Relaxed crystal structures

V2B3 (Cmcm), relaxed in r2SCAN:
{"group": "Cmcm", "cell": {"a": 3.022, "b": 18.337, "c": 2.97}, "sites": [["V", "4c", 0, 0.4294, 0.25], ["V", "4c", 0, 0.7051, 0.25], ["B", "4c", 0, 0.0236, 0.25], ["B", "4c", 0, 0.1177, 0.25], ["B", "4c", 0, 0.831, 0.25]]}

TiV4B6 (Cmmm), relaxed in r2SCAN:
{"group": "Cmmm", "cell": {"a": 2.979, "b": 21.243, "c": 3.073}, "sites": [["Ti", "2a", 0, 0, 0], ["V", "4i", 0, 0.3824, 0], ["V", "4j", 0, 0.1948, 0.5], ["B", "4j", 0, 0.4584, 0.5], ["B", "4j", 0, 0.0861, 0.5], ["B", "4i", 0, 0.2736, 0]]}

V6C5 (C2/m), relaxed in r2SCAN:
{"group": "C2/m", "cell": {"a": 5.09, "b": 8.78, "c": 5.067, "beta": 109.68}, "sites": [["V", "4i", 0.2689, 0, 0.7305], ["V", "8j", 0.2655, 0.1805, 0.2554], ["C", "2d", 0, 0.5, 0.5], ["C", "4g", 0, 0.3338, 0], ["C", "4h", 0, 0.164, 0.5]]}

TiV2C3 (P-3m1), relaxed in PBEsol:
{"group": "P-3m1", "cell": {"a": 2.952, "c": 7.222}, "sites": [["Ti", "1a", 0, 0, 0], ["V", "2d", "1/3", "2/3", 0.3401], ["C", "2d", "1/3", "2/3", 0.8256], ["C", "1b", 0, 0, 0.5]]}

Ti2V4C5 (C2/m), relaxed in r2SCAN:
{"group": "C2/m", "cell": {"a": 5.119, "b": 8.969, "c": 5.105, "beta": 108.64}, "sites": [["Ti", "4i", 0.2593, 0, 0.7406], ["V", "8j", 0.2681, 0.1798, 0.2553], ["C", "2d", 0, 0.5, 0.5], ["C", "4g", 0, 0.3291, 0], ["C", "4h", 0, 0.1689, 0.5]]}

TiV5B8 (P-4m2), relaxed in r2SCAN:
{"group": "P-4m2", "cell": {"a": 3.015, "c": 13.22}, "sites": [["Ti", "1b", 0.5, 0.5, 0], ["V", "1c", 0.5, 0.5, 0.5], ["V", "2g", 0, 0.5, 0.1895], ["V", "2g", 0, 0.5, 0.6858], ["B", "2e", 0, 0, 0.0672], ["B", "2e", 0, 0, 0.4346], ["B", "2g", 0, 0.5, 0.8614], ["B", "2g", 0, 0.5, 0.3643]]}

V3B4 (P42/nmc), relaxed in r2SCAN:
{"group": "P4_2/nmc", "origin": 1, "cell": {"a": 2.994, "c": 13.154}, "sites": [["V", "2b", 0, 0, 0.5], ["V", "4d", 0, 0.5, 0.1869], ["B", "4c", 0, 0, 0.0656], ["B", "4d", 0, 0.5, 0.3631]]}
